Relaxed structures from a DFT study of an O dangling bond (backed by one Si) near the interface of SiO2 on Si(111)

They can include metastable forms and reference structures, such as a clean host or a free molecule. Learned potentials proposed many of the starting structures, and made any amorphous part.

A periodic cell (H5O85Si182, charge -1), relaxed in HSE06:
272
Lattice="11.5491 0 0 0 13.3358 0 -0.2515 0.7446 30.4363" pbc="T T T"
Si 9.53 3.623 0.558
Si 7.601 0.207 0.657
Si 11.438 0.286 0.697
Si 1.954 3.457 0.747
Si 0.021 6.896 0.703
Si 3.737 6.937 0.698
Si 1.844 10.282 0.73
Si 5.591 10.328 0.679
Si 9.577 10.263 0.671
Si 3.772 0.394 0.79
Si 5.669 3.6 0.833
Si 7.612 6.854 0.852
Si 7.64 2.465 1.409
Si 11.452 2.512 1.44
Si 7.58 9.17 1.351
Si 1.843 12.524 1.449
Si 1.888 5.725 1.474
Si 9.606 5.806 1.483
Si 3.741 9.148 1.516
Si 11.483 9.132 1.479
Si 5.663 12.518 1.501
Si 9.536 12.475 1.476
Si 5.643 5.826 1.567
Si 3.814 2.503 1.763
Si 7.643 2.473 3.793
Si 11.468 2.496 3.817
Si 1.868 5.778 3.84
Si 9.585 5.802 3.837
Si 11.472 9.139 3.832
Si 7.612 9.16 3.752
Si 1.844 12.499 3.82
Si 9.544 12.481 3.83
Si 5.676 5.825 3.901
Si 3.77 9.149 3.861
Si 5.686 12.495 3.856
Si 3.788 2.488 4.05
Si 9.553 1.369 4.615
Si 7.634 4.702 4.595
Si 11.488 4.697 4.648
Si 1.845 8.015 4.611
Si 9.53 8.041 4.593
Si 5.707 8.059 4.632
Si 3.757 11.38 4.636
Si 7.616 11.364 4.605
Si 11.472 11.37 4.609
Si 1.819 1.365 4.665
Si 5.739 1.364 4.676
Si 3.772 4.723 4.726
Si 1.832 1.361 7.021
Si 5.728 1.36 7.019
Si 9.554 1.369 6.976
Si 7.639 4.709 6.956
Si 11.487 4.703 6.996
Si 1.854 8.027 6.966
Si 9.545 8.04 6.966
Si 5.712 8.053 6.989
Si 3.77 11.376 6.996
Si 7.63 11.362 6.968
Si 11.473 11.37 6.968
Si 3.78 4.715 7.052
Si 7.644 0.24 7.778
Si 11.456 0.244 7.793
Si 3.778 0.263 7.79
Si 1.849 3.59 7.796
Si 5.725 3.595 7.765
Si 9.552 3.595 7.755
Si 3.782 6.944 7.782
Si 7.626 6.927 7.774
Si 11.476 6.932 7.762
Si 1.837 10.248 7.755
Si 5.703 10.271 7.78
Si 9.553 10.259 7.77
Si 1.856 3.595 10.142
Si 5.737 3.595 10.109
Si 9.557 3.602 10.104
Si -0.055 6.934 10.123
Si 3.787 6.932 10.128
Si 7.631 6.931 10.14
Si 1.835 10.24 10.11
Si 5.711 10.267 10.139
Si 9.562 10.263 10.138
Si 7.639 13.576 10.128
Si 11.457 13.581 10.15
Si 3.782 0.263 10.156
Si -0.085 2.483 10.895
Si 3.806 2.513 10.895
Si 7.652 2.464 10.891
Si 1.868 5.818 10.926
Si 5.699 5.805 10.918
Si 9.57 5.826 10.894
Si 3.77 9.155 10.891
Si 7.641 9.159 10.928
Si 1.843 12.457 10.89
Si 5.712 12.483 10.94
Si -0.082 9.138 10.956
Si 9.534 12.474 10.97
Si -0.075 2.489 13.237
Si 3.826 2.542 13.241
Si 7.671 2.462 13.238
Si 9.594 5.831 13.241
Si 3.766 9.15 13.231
Si 1.837 12.44 13.235
Si 1.886 5.819 13.289
Si 5.697 5.793 13.277
Si -0.091 9.127 13.334
Si 7.654 9.159 13.29
Si 5.714 12.486 13.305
Si 9.514 12.484 13.344
Si 1.893 1.369 13.841
Si 7.674 4.695 13.941
Si 5.725 1.403 14.028
Si -0.045 4.704 14.042
Si 5.703 8.042 13.954
Si 3.775 11.357 14.031
Si 9.579 1.388 14.123
Si 1.871 8.035 14.083
Si -0.111 11.366 14.08
Si 3.778 4.727 14.196
Si 9.525 8.005 14.158
Si 7.598 11.351 14.189
Si 1.938 1.347 16.122
Si 7.709 4.661 16.254
Si 5.702 8.038 16.267
Si 5.725 1.417 16.37
Si -0.005 4.731 16.39
Si 1.87 8.034 16.441
Si 3.745 11.343 16.376
Si 11.383 11.358 16.438
Si 9.611 1.417 16.515
Si 3.784 4.737 16.643
Si 9.51 7.926 16.559
Si 7.558 11.328 16.603
Si 3.806 13.585 17.026
Si 1.776 10.28 17.127
Si 0.073 13.623 17.058
Si 1.822 3.451 17.153
Si 5.818 3.648 17.169
Si 7.46 6.791 17.164
Si 7.617 13.64 17.168
Si 9.633 3.691 17.253
Si -0.018 6.913 17.277
Si 3.857 7.061 17.318
Si 5.567 10.154 17.271
Si 9.494 10.155 17.313
H 3.749 13.627 18.505
O 0.548 0.459 18.63
O 1.534 2.986 18.722
O 6.914 6.467 18.704
O 7.425 0.514 18.788
O 6.174 3.879 18.766
O 1.686 10.358 18.752
O 9.744 3.936 18.883
O 4.146 7.462 18.91
O 5.27 9.851 18.879
O 9.535 9.956 18.955
Si 1.193 1.631 19.547
Si 6.575 5.179 19.667
Si 0.25 6.811 19.654
H 1.317 5.835 19.917
Si 4.56 8.739 19.861
O 10.312 6.264 20.1
O 0.633 8.338 20.072
O 7.974 11.673 20.095
Si 9.551 4.833 20.239
Si 1.646 9.593 20.178
Si 8.024 13.279 20.16
O 2.529 1.081 20.261
O 9.534 13.79 20.337
Si 8.911 10.389 20.383
O 7.955 4.937 20.462
O 3.18 9.236 20.524
O 0.108 1.913 20.697
O 5.321 5.367 20.669
O 5.564 8.498 21.122
O 8.007 9.252 21.072
O 1.144 10.677 21.25
Si 10.63 0.902 21.43
O 10.075 10.748 21.413
O 7.186 13.808 21.394
O 4.754 1.381 21.529
O 10.13 4.123 21.539
Si 3.157 1.469 21.693
O -0.142 12.92 21.924
Si -0.105 11.31 22.028
O 2.704 2.962 22.104
Si 6.728 9.154 22.059
Si 5.14 5.533 22.284
Si 6.015 0.879 22.385
O 1.252 6.709 22.372
O 9.99 1.767 22.641
O 6.306 10.615 22.617
O 6.611 6.092 22.673
O 3.916 6.459 22.731
O 2.646 13.78 22.845
Si 10.439 3.324 22.889
O 5.11 4.107 23.064
O 0.424 3.322 23.27
O 5.574 12.973 23.285
O 6.58 2.005 23.373
Si 2.36 6.372 23.385
Si 1.997 3.425 23.504
O 7.117 8.396 23.45
O -0.016 10.902 23.568
Si 6.024 11.564 23.886
O 2.424 4.847 24.016
Si 7.02 6.879 24
Si 5.98 3.284 24.13
O 9.698 3.988 24.145
Si 2.28 0.745 24.402
O 2.406 2.327 24.633
O 8.414 6.313 24.628
O 0.756 13.665 24.686
O 7.221 4.05 24.792
O 4.801 11.061 24.802
O 2.268 7.179 24.86
O 7.313 11.753 24.865
H 9.859 13.145 24.877
Si 0.689 10.608 24.977
O 2.273 10.894 24.952
Si 8.64 4.754 25.055
O 5.805 6.628 25.06
O 0.503 9.076 25.349
O 5.038 2.848 25.37
O 3.299 13.261 25.352
Si 3.522 11.675 25.575
Si 11.114 13.112 25.625
Si 1.419 7.911 25.986
O 0.005 11.606 26.056
Si 7.517 11.967 26.456
O 9.07 4.641 26.617
Si 5.724 6.269 26.633
O 10.945 0.674 26.95
Si 5.097 3.259 26.924
O 0.308 7.122 26.917
O 8.917 11.29 26.908
O 7.5 13.53 26.859
O 5.807 4.709 27.037
O 2.435 8.531 27.115
O 7.016 7.039 27.182
O 3.742 11.463 27.171
O 4.352 6.774 27.281
O 6.344 11.242 27.266
O 3.647 3.321 27.611
O 5.923 2.139 27.735
O 8.496 2.397 27.821
O 10.929 3.177 27.841
O 10.617 9.375 27.815
O 1.563 1.795 27.932
Si 9.407 3.713 27.894
Si 7.3 1.351 27.964
Si -0.035 1.682 28.05
Si 10.904 7.78 28.041
Si 3.709 8.066 27.973
O 4.834 9.222 27.995
Si 4.986 10.822 27.985
O 9.459 7.054 28.087
Si 9.299 10.27 28.096
Si 7.966 7.628 28.3
O 8.06 9.238 28.279
Si 2.693 2.644 28.702
O 9.192 4.429 29.341
O 7.307 0.742 29.461
O 11.101 1.085 29.495
O 0.001 7.596 29.513
O 3.338 7.704 29.501
O 9.459 11.109 29.468
O 5.052 11.324 29.513
O 3.5 1.579 29.633
O 1.998 3.821 29.596
O 7.293 7.216 29.694
H 1.611 10.996 29.676
H 5.261 4.35 29.79

A periodic cell (H5O85Si182, net moment 1 μB), relaxed in HSE06:
272
Lattice="11.5491 0 0 0 13.3358 0 -0.2515 0.7446 30.4363" pbc="T T T"
Si 9.514 3.616 0.575
Si 7.574 0.2 0.653
Si 11.421 0.286 0.692
Si 1.938 3.454 0.747
Si 0.007 6.887 0.689
Si 3.714 6.937 0.672
Si 1.832 10.282 0.72
Si 5.581 10.315 0.679
Si 9.568 10.257 0.661
Si 3.754 0.391 0.782
Si 5.655 3.595 0.825
Si 7.598 6.847 0.845
Si 7.572 9.164 1.345
Si 7.622 2.457 1.411
Si 11.439 2.508 1.444
Si 1.826 12.523 1.441
Si 1.875 5.723 1.465
Si 5.623 5.825 1.548
Si 9.593 5.804 1.482
Si 3.726 9.143 1.507
Si 11.474 9.126 1.465
Si 5.642 12.51 1.497
Si 9.518 12.473 1.46
Si 3.801 2.499 1.756
Si 7.604 9.159 3.747
Si 7.63 2.471 3.793
Si 11.458 2.495 3.82
Si 1.859 5.78 3.833
Si 9.575 5.805 3.836
Si 11.464 9.137 3.821
Si 1.833 12.501 3.811
Si 9.532 12.482 3.817
Si 5.662 5.828 3.886
Si 3.759 9.148 3.854
Si 5.673 12.494 3.851
Si 3.778 2.488 4.044
Si 9.542 1.368 4.611
Si 7.622 4.703 4.584
Si 11.48 4.699 4.643
Si 1.836 8.017 4.605
Si 9.523 8.043 4.59
Si 5.698 8.06 4.623
Si 3.745 11.381 4.626
Si 7.607 11.365 4.596
Si 11.46 11.37 4.594
Si 1.811 1.366 4.662
Si 5.728 1.362 4.674
Si 3.763 4.724 4.717
Si 7.631 4.713 6.947
Si 1.827 1.366 7.017
Si 5.721 1.364 7.017
Si 9.547 1.371 6.973
Si 3.775 4.721 7.045
Si 11.483 4.709 6.993
Si 1.849 8.032 6.961
Si 9.541 8.046 6.964
Si 5.707 8.059 6.981
Si 3.761 11.383 6.986
Si 7.624 11.368 6.96
Si 11.465 11.375 6.953
Si 9.546 3.6 7.745
Si 1.83 10.256 7.743
Si 7.637 0.244 7.777
Si 11.452 0.247 7.784
Si 3.772 0.268 7.788
Si 1.845 3.595 7.792
Si 5.72 3.6 7.759
Si 3.778 6.949 7.776
Si 7.62 6.932 7.765
Si 11.474 6.938 7.759
Si 5.695 10.28 7.766
Si 9.548 10.267 7.762
Si 7.635 0.248 10.13
Si 11.458 0.249 10.141
Si 1.858 3.603 10.14
Si 5.736 3.603 10.104
Si 9.556 3.608 10.095
Si -0.051 6.943 10.12
Si 3.788 6.943 10.124
Si 7.629 6.939 10.131
Si 1.831 10.255 10.097
Si 5.704 10.284 10.123
Si 9.561 10.277 10.13
Si 3.78 0.274 10.155
Si -0.085 2.486 10.88
Si 3.807 2.523 10.898
Si 7.651 2.474 10.887
Si 1.873 5.826 10.925
Si 5.699 5.812 10.912
Si 9.572 5.834 10.879
Si -0.082 9.152 10.945
Si 3.765 9.171 10.873
Si 7.634 9.173 10.901
Si 1.843 12.467 10.893
Si 5.706 12.495 10.945
Si 9.536 12.488 10.97
Si -0.071 2.489 13.222
Si 7.674 2.475 13.236
Si 3.832 2.555 13.248
Si 9.602 5.842 13.224
Si 3.76 9.175 13.212
Si 1.843 12.454 13.241
Si 1.9 5.826 13.291
Si 5.703 5.804 13.273
Si -0.087 9.146 13.323
Si 7.643 9.182 13.256
Si 5.707 12.502 13.315
Si 9.523 12.505 13.346
Si 1.899 1.383 13.849
Si 7.687 4.709 13.933
Si 5.694 8.062 13.916
Si 5.731 1.421 14.043
Si -0.037 4.704 14.011
Si 9.582 1.411 14.132
Si 1.874 8.048 14.065
Si 9.518 8.028 14.106
Si -0.103 11.38 14.085
Si 3.771 11.367 14.057
Si 3.794 4.738 14.212
Si 7.603 11.369 14.166
Si 1.949 1.364 16.134
Si 7.742 4.692 16.247
Si 5.684 8.076 16.223
Si 5.742 1.443 16.392
Si 0.02 4.71 16.358
Si 1.892 8.054 16.429
Si 3.744 11.357 16.417
Si 11.396 11.381 16.447
Si 9.616 1.459 16.533
Si 9.479 7.974 16.496
Si 7.577 11.355 16.571
Si 3.824 4.751 16.676
Si -0.049 6.926 17.048
Si 3.819 13.608 17.045
Si 7.447 6.839 17.098
Si 0.072 13.652 17.06
Si 1.854 3.467 17.17
Si 5.879 3.677 17.201
Si 1.767 10.274 17.16
Si 7.634 13.656 17.173
Si 9.663 3.744 17.288
Si 3.871 7.082 17.321
Si 5.603 10.181 17.252
Si 9.502 10.181 17.294
H 3.757 13.657 18.523
O 0.516 0.485 18.645
O 6.872 6.571 18.64
O 1.536 3.008 18.742
O 7.447 0.491 18.799
O 6.338 3.934 18.782
O 1.604 10.224 18.79
O 9.834 4.068 18.911
O 4.151 7.51 18.915
O 5.38 9.861 18.873
O 9.516 9.944 18.933
Si 1.175 1.65 19.552
Si 6.67 5.289 19.631
Si 4.652 8.767 19.846
H 1.598 5.836 19.906
O 8.012 11.672 20.153
Si 8.037 13.279 20.18
O 2.501 1.07 20.266
Si 9.659 4.876 20.317
Si 1.745 9.575 20.252
O 8.088 5.247 20.405
O 0.858 8.216 20.363
Si 8.953 10.382 20.379
O 9.537 13.81 20.378
O 10.717 6.123 20.474
O 3.308 9.325 20.545
O 5.385 5.402 20.626
O 0.103 1.943 20.72
Si 0.705 6.642 20.75
O 5.639 8.47 21.113
O 8.077 9.253 21.119
O 1.25 10.668 21.32
O 10.177 10.713 21.349
Si 10.662 0.886 21.446
O 7.178 13.821 21.397
O 4.731 1.365 21.52
O 9.895 3.962 21.603
Si 3.138 1.439 21.692
O -0.069 12.908 21.868
Si -0.046 11.306 22.015
O 2.678 2.934 22.119
Si 6.776 9.147 22.074
Si 5.151 5.531 22.225
O 1.193 6.491 22.308
Si 5.994 0.866 22.378
O 3.833 6.424 22.611
O 6.308 10.594 22.624
O 10.069 1.663 22.741
O 6.576 6.119 22.677
Si 10.375 3.249 22.948
O 2.631 13.764 22.855
O 5.075 4.124 23.021
O 0.381 3.455 23.203
O 5.557 12.955 23.27
O 6.525 2.005 23.37
Si 2.392 6.283 23.389
Si 1.941 3.373 23.499
O 7.15 8.387 23.473
O -0.033 10.919 23.566
Si 6.012 11.552 23.884
O 2.404 4.805 24.012
Si 7.018 6.872 24.016
Si 5.925 3.291 24.11
O 9.672 3.89 24.235
Si 2.234 0.704 24.407
O 2.295 2.297 24.645
O 8.41 6.269 24.613
O 2.129 7.201 24.705
O 0.713 13.61 24.666
O 7.171 4.051 24.765
O 4.778 11.053 24.79
O 7.298 11.747 24.859
H 9.815 13.115 24.894
Si 0.664 10.623 24.979
O 2.253 10.88 24.96
Si 8.597 4.713 25.083
O 5.785 6.616 25.055
O 4.952 2.895 25.335
O 0.463 9.077 25.307
O 3.268 13.248 25.359
Si 3.507 11.662 25.58
Si 11.072 13.095 25.636
Si 1.368 7.915 25.948
O -0.021 11.593 26.072
Si 7.509 11.952 26.453
O 8.993 4.629 26.647
Si 5.717 6.251 26.636
O 10.929 0.683 26.939
Si 5.066 3.254 26.907
O 0.288 7.112 26.88
O 8.908 11.268 26.892
O 7.503 13.512 26.857
O 5.806 4.691 27.026
O 2.451 8.487 27.013
O 7.003 7.035 27.168
O 3.73 11.449 27.17
O 4.332 6.74 27.266
O 6.331 11.225 27.252
O 3.627 3.33 27.608
O 5.896 2.105 27.661
O 8.466 2.381 27.847
O 10.896 3.181 27.822
O 10.61 9.356 27.794
O 1.542 1.811 27.912
Si 9.37 3.701 27.917
Si 3.696 8.047 27.944
O 4.818 9.2 27.948
Si 7.271 1.331 27.958
Si -0.054 1.692 28.044
Si 10.886 7.763 28.03
Si 4.978 10.801 27.978
O 9.445 7.035 28.058
Si 9.293 10.255 28.088
Si 7.957 7.615 28.293
O 8.054 9.224 28.267
Si 2.672 2.647 28.701
O 9.173 4.425 29.355
O 7.241 0.733 29.454
O 11.087 1.094 29.487
O -0.009 7.571 29.491
O 3.292 7.718 29.467
O 9.456 11.096 29.454
O 5.046 11.286 29.506
O 3.479 1.576 29.62
O 1.975 3.822 29.591
O 7.285 7.202 29.684
H 1.601 10.998 29.665
H 5.252 4.337 29.781
